Relaxed structures: P213 CoSi(110) on Pm-3m YAg(110)

2 cells of CoSi(110) on 3 of YAg(110), with [1-10] along [1-11]; the film is strained by +1.0% and +1.0% in the plane and −0.5% along its normal. The learned potential PET-MAD placed the film on the substrate, for up to three pairs of terminations. DFT then relaxed up to 6 Å on each side of the interface, with the rest of the substrate held and the rest of the film rigid, and the same atoms of each slab alone.

The interface (15 Ag, 32 Co, 32 Si and 15 Y atoms), relaxed in r2SCAN+rVV10:
94
Lattice="3.61 5.1053 0 -7.22 5.1053 0 0 0 38.4" pbc="T T F"
Y -3.609 5.102 7.293
Y 0.001 5.102 7.293
Y -3.609 10.208 7.293
Ag -1.806 2.549 7.51
Ag -5.416 7.654 7.51
Ag -1.806 7.654 7.51
Ag -5.414 5.102 9.766
Ag -1.804 5.102 9.766
Ag 1.806 5.102 9.766
Y -0.001 2.548 9.874
Y -3.611 7.653 9.874
Y -0.001 7.653 9.874
Y 0 0 12.407
Ag -1.805 2.553 12.407
Ag 1.805 2.553 12.407
Y -3.61 5.105 12.407
Y 0 5.105 12.407
Ag -1.805 7.658 12.407
Y -3.555 7.77 14.823
Y -0.04 2.473 14.871
Y -3.592 2.587 14.902
Ag 1.533 5.085 15.159
Ag -1.78 5.157 15.181
Ag -5.08 5.164 15.298
Ag -5.127 7.51 17.189
Ag -1.798 7.785 17.251
Y -0.013 0.176 17.426
Ag -2.277 2.101 17.433
Y -0.057 4.206 17.964
Y -3.422 5.28 18.163
Si -0.825 6.609 19.302
Si -4.591 8.805 19.421
Si -2.251 2.941 19.861
Co 1.3 5.72 19.889
Co -2.373 8.29 19.892
Si -5.887 5.439 19.977
Co -0.129 2.018 20.511
Co -3.745 4.528 20.665
Co -1.056 4.7 20.668
Co -4.657 7.126 20.819
Si 1.004 3.852 21.311
Si -2.575 6.392 21.31
Co -0.379 7.176 21.433
Co 3.216 4.605 21.468
Si -1.745 1.303 21.986
Si -5.407 3.826 22.018
Si -2.636 3.853 22.417
Si -6.28 6.407 22.382
Co -0.524 3.159 22.925
Si -0.521 5.452 22.943
Co -4.138 5.693 22.978
Si -4.145 7.988 22.971
Co 1.654 4.62 23.591
Co -1.948 7.164 23.594
Co -2.85 2.059 23.852
Co -6.478 4.615 23.865
Si -0.752 1.29 24.473
Co 1.413 2.07 24.494
Si -4.36 3.84 24.48
Co -2.18 4.623 24.504
Si 0.042 3.849 25.07
Si -3.568 6.402 25.07
Si -0.865 6.397 25.463
Si -4.475 8.95 25.463
Si -2.328 2.894 26.034
Si -5.938 5.447 26.034
Co 1.28 5.703 26.015
Co -2.33 8.255 26.015
Co -0.143 2.064 26.653
Co -3.753 4.617 26.653
Co -1.042 4.614 26.898
Co -4.652 7.167 26.898
Co 3.21 4.609 27.548
Co -0.4 7.162 27.548
Si 1.061 3.86 27.566
Si -2.549 6.413 27.566
Si -1.777 1.274 28.134
Si -5.387 3.827 28.134
Si -2.66 3.853 28.498
Si -6.27 6.406 28.498
Co -0.519 3.156 29.001
Co -4.129 5.709 29.001
Si -0.506 5.491 29.257
Si -4.116 8.043 29.257
Co 1.631 4.614 29.753
Co -1.979 7.167 29.753
Co -2.786 2.106 29.92
Co -6.396 4.659 29.92
Si -0.726 1.257 30.556
Co 1.397 2.073 30.555
Si -4.335 3.81 30.556
Co -2.213 4.626 30.555
Si -0.077 3.779 31.124
Si -3.687 6.331 31.124

The strained slab of P213 CoSi(110) alone (32 Co and 32 Si atoms), relaxed in r2SCAN+rVV10:
64
Lattice="3.61 5.1053 0 -7.22 5.1053 0 0 0 25.6" pbc="T T F"
Si 2.796 4.004 6.903
Si -0.814 6.556 6.903
Si -2.252 2.908 7.449
Si -5.862 5.461 7.449
Co 1.285 5.735 7.487
Co -2.325 8.288 7.487
Co -0.14 1.995 8.116
Co -3.75 4.548 8.116
Co -1.03 4.667 8.274
Co -4.64 7.219 8.274
Si 1.026 3.832 8.8
Si -2.583 6.384 8.8
Co 3.226 4.627 9.041
Co -0.384 7.18 9.041
Si -1.751 1.312 9.548
Si -5.362 3.865 9.548
Si -2.633 3.878 9.909
Si -6.243 6.431 9.909
Co -0.512 3.167 10.494
Si -0.512 5.446 10.483
Co -4.122 5.72 10.494
Si -4.123 7.999 10.483
Co 1.682 4.627 11.142
Co -1.928 7.18 11.142
Co -2.847 2.08 11.399
Co -6.457 4.633 11.399
Si -0.739 1.307 12.015
Co 1.427 2.08 12.023
Si -4.349 3.859 12.015
Co -2.183 4.632 12.023
Si 0.054 3.862 12.608
Si -3.556 6.415 12.608
Si -0.852 6.409 13
Si -4.462 8.962 13
Si -2.316 2.906 13.572
Si -5.926 5.459 13.572
Co 1.292 5.715 13.553
Co -2.318 8.268 13.553
Co -0.13 2.076 14.191
Co -3.74 4.629 14.191
Co -1.03 4.626 14.436
Co -4.639 7.179 14.436
Si 1.074 3.872 15.104
Co 3.222 4.622 15.086
Si -2.536 6.425 15.104
Co -0.388 7.174 15.086
Si -1.764 1.287 15.672
Si -5.374 3.84 15.672
Si -2.647 3.865 16.035
Si -6.258 6.418 16.035
Co -0.507 3.169 16.538
Co -4.117 5.721 16.538
Si -0.494 5.503 16.795
Si -4.104 8.056 16.795
Co 1.644 4.627 17.291
Co -1.966 7.179 17.291
Co -2.773 2.119 17.458
Co -6.383 4.671 17.458
Si -0.713 1.27 18.094
Co 1.41 2.085 18.093
Si -4.323 3.822 18.094
Co -2.2 4.638 18.093
Si -0.064 3.791 18.662
Si -3.674 6.344 18.662
